Relaxed surfaces of HfIn31Te16S32 (P1)

Miller indices refer to the conventional cell with roughly a = 15.1 Å, b = 15.1 Å, c = 15.3 Å, alpha = 119.6°, beta = 119.6°, gamma = 90.0°. A slab's termination, or an adsorbate's site, needn't be the most stable one. Unless it was free, the lattice is the bulk crystal's, which may come from another functional.

A (01-1) slab (1 Hf, 31 In, 32 S and 16 Te atoms, net moment 1 μB), relaxed in r2SCAN+rVV10 with the first 25 atoms held:
80
Lattice="15.0325 0 0 -7.5166 13.2648 0 0 0 27.5749" pbc="T T F"
Te 7.484 8.047 11.536
S 11.27 5.707 12.105
S 3.731 5.709 12.19
S 0.001 12.368 12.212
S 7.54 12.379 12.207
Te 0.003 3.671 13.079
Te 7.53 3.654 13.123
Te 3.737 10.261 13.11
Te -3.667 10.138 13.16
In -0.001 1.025 13.773
In 7.53 1 13.789
Hf -3.726 7.445 13.775
In 3.729 7.611 13.77
S 9.34 7.002 15.031
S 13.166 0.339 15.344
S 1.903 6.826 15.344
S 5.579 6.853 15.326
S 7.415 10.223 15.339
S 1.808 0.233 15.365
S 5.691 0.217 15.351
S 9.368 0.226 15.359
S 3.768 3.494 15.388
S -2.103 6.818 15.427
S 0.006 10.128 15.365
S 11.206 3.647 15.489
In 0.009 5.407 7.204
In 7.474 5.442 7.252
S -1.831 4.513 9.079
S 1.854 4.459 9.064
S 5.658 4.472 9.127
S 9.335 4.557 9.11
S 3.765 7.762 9.133
S -3.752 7.851 9.121
S 2.694 11.608 9.061
S 4.829 11.602 9.064
S -0.074 1.156 9.2
S 7.621 1.181 9.22
S -1.716 11.045 9.222
S -5.737 11.025 9.252
In -3.714 10.115 10.234
In 0 3.368 10.326
In 7.528 3.384 10.362
In -2.018 6.561 10.378
In 9.522 6.613 10.4
In -5.752 13.104 10.429
In -1.733 13.11 10.425
In 2.008 6.418 10.485
In 5.506 6.441 10.54
In 3.755 9.752 10.484
In 9.3 0.077 10.722
In 13.273 0.076 10.713
Te 3.773 1.358 11.506
Te 0.023 7.977 11.529
Te 11.288 1.541 11.873
In 3.754 5.648 16.593
In 9.264 9.081 16.552
In 0.021 12.248 16.585
In 7.432 12.325 16.593
In 5.494 2.245 16.671
In 10.931 5.752 16.695
In 1.715 8.895 16.732
In 5.756 8.915 16.725
In -1.82 9.012 16.666
In 2.113 2.225 16.837
In 12.964 2.354 16.805
In 9.657 2.193 16.889
Te 3.726 10.433 17.697
Te -3.791 10.573 17.654
Te 0.059 3.725 17.847
Te 7.501 3.756 17.781
S 3.909 1.546 18.527
S 11.356 1.627 18.583
S -0.083 8.829 18.615
S 7.575 8.858 18.559
Te -0.06 11.201 19.189
Te 7.507 11.224 19.17
Te 3.843 6.04 19.272
Te 10.748 6.173 19.277
In 4.985 3.525 19.796
In 12.126 3.666 20.37

A (20-1) slab (2 Hf, 62 In, 64 S and 32 Te atoms), relaxed in r2SCAN+rVV10 with the first 64 atoms held:
160
Lattice="15.1321 0 0 0.0134 21.7814 0 0 0 30.0799" pbc="T T F"
S 1.902 2.383 13.09
S 13.233 13.356 13.119
In 1.747 21.691 13.104
In 9.325 -0.001 13.225
S 13.232 2.401 13.227
S 9.552 2.458 13.243
Te 0.022 6.34 13.174
Te 7.66 6.309 13.185
Te 3.833 9.042 13.213
Te 11.419 9.086 13.164
In 5.894 10.84 13.211
In 1.798 10.863 13.19
In 9.341 10.865 13.202
In 13.466 10.897 13.154
S 2.005 13.322 13.23
S 5.682 13.298 13.204
S 9.55 13.337 13.197
Te 0.055 17.148 13.215
Te 7.644 17.246 13.162
Te 11.36 19.944 13.203
Te 3.865 19.963 13.175
In 13.44 21.72 13.196
In 5.857 0.039 13.26
S 5.585 2.497 13.259
In 3.639 2.703 14.891
In 3.862 13.556 14.937
In 11.427 13.595 14.884
In 11.391 2.668 14.978
S 3.494 5.199 15.016
S 0.042 10.621 15.016
S 7.632 10.575 15.043
S 0.073 21.457 14.998
S 11.511 5.138 15.147
S 3.849 16.023 15.129
S 11.424 16.056 15.094
S 7.614 21.507 15.064
In 7.652 8.108 15.248
In 15.096 8.164 15.193
In 0.076 18.996 15.221
In 7.625 19.039 15.229
In 5.771 5.121 16.564
Te 3.748 0.858 16.904
S 5.79 7.688 16.88
S 13.304 7.906 16.949
Te 11.462 11.771 16.918
Te 7.635 14.507 16.937
In 9.689 16.306 16.926
In 13.147 16.303 16.945
S 1.924 18.748 16.941
S 5.781 18.766 16.943
S 9.478 18.769 16.934
Te 11.54 0.824 16.986
Te 0.174 3.688 17.049
In 9.791 5.408 17.017
In 13.193 5.422 16.993
Hf 2.215 5.548 16.987
S 1.837 7.929 16.957
S 9.477 7.854 16.992
Te 3.851 11.758 16.991
Te 0.06 14.489 16.966
In 2.125 16.283 16.967
In 5.572 16.3 16.961
S 13.368 18.762 16.959
Te 8.028 3.38 17.158
In 7.669 7.836 7.323
In 15.109 7.812 7.293
In 7.522 18.197 7.304
In 15.128 18.841 7.339
S 11.25 15.923 7.701
S 3.845 4.43 8.055
S 11.378 4.412 8.102
S 3.836 15.291 8.077
Te 3.851 2.13 8.86
Te 11.387 2.117 8.923
Te 3.817 12.994 8.892
S 1.877 7.839 9.33
S 5.779 7.835 9.37
S 9.488 7.828 9.402
S 13.3 7.843 9.384
Te 11.399 11.826 9.391
In 13.073 16.252 9.385
S 1.873 18.667 9.387
S 9.376 18.735 9.377
S 13.314 18.706 9.408
S 5.702 18.771 9.357
Te 7.693 14.724 9.54
Hf 9.906 16.408 9.548
Te 15.095 14.445 9.563
Te 0.041 3.63 9.725
In 2.076 5.438 9.679
In 5.582 5.435 9.721
In 13.131 5.437 9.733
In 2.014 16.245 9.671
Te 7.604 3.612 9.783
In 9.642 5.423 9.761
In 5.516 16.365 9.759
In 0.043 8.139 11.016
In 7.623 8.126 11.045
In 7.519 19.046 11.048
In 0.016 18.905 11.058
S 0.096 10.596 11.34
S 15.13 21.399 11.322
S 7.598 10.582 11.365
In 11.347 13.521 11.396
S 11.428 16.074 11.401
S 7.585 21.52 11.396
In 3.803 2.879 11.516
S 3.806 5.347 11.534
In 11.4 2.874 11.582
S 11.403 5.34 11.586
In 3.834 13.733 11.552
S 3.759 16.202 11.551
S 7.571 10.681 18.531
S 3.941 5.082 18.602
In 7.549 8.199 18.589
In 15.078 8.36 18.631
S 0.035 10.817 18.595
In 0.09 19.182 18.59
In 7.635 19.182 18.583
S 0.078 21.659 18.59
S 7.667 21.66 18.567
S 3.854 16.026 18.819
S 11.407 16.022 18.782
S 11.536 5.122 18.865
In 3.804 2.608 19.067
In 11.488 2.636 19.123
In 11.407 13.547 19.062
In 3.856 13.556 19.124
In 9.35 10.821 20.317
Te 3.818 9.048 20.433
Te 11.427 9.059 20.44
In 5.879 10.834 20.397
In 1.799 10.877 20.409
In 13.432 10.907 20.449
Te 3.879 19.984 20.41
In 9.414 21.741 20.393
In 13.483 21.719 20.437
In 1.813 21.758 20.419
In 5.931 21.776 20.395
Te 11.438 19.922 20.451
S 5.691 2.41 20.704
S 9.519 13.226 20.691
S 13.301 2.339 20.837
S 2.002 2.392 20.782
S 9.619 2.359 20.783
S 5.699 13.232 20.799
S 2.008 13.271 20.807
S 13.206 13.298 20.812
Te 7.605 7.525 21.269
Te 0.034 7.587 21.278
Te 0.124 18.437 21.257
Te 7.631 18.473 21.26
S 7.636 9.839 22.034
S 0.06 9.885 22.084
S 0.104 20.732 22.085
S 7.657 20.776 22.061
In 3.892 2.146 22.796
In 3.858 12.986 22.848
In 11.289 13.031 22.798
In 11.428 2.089 22.856
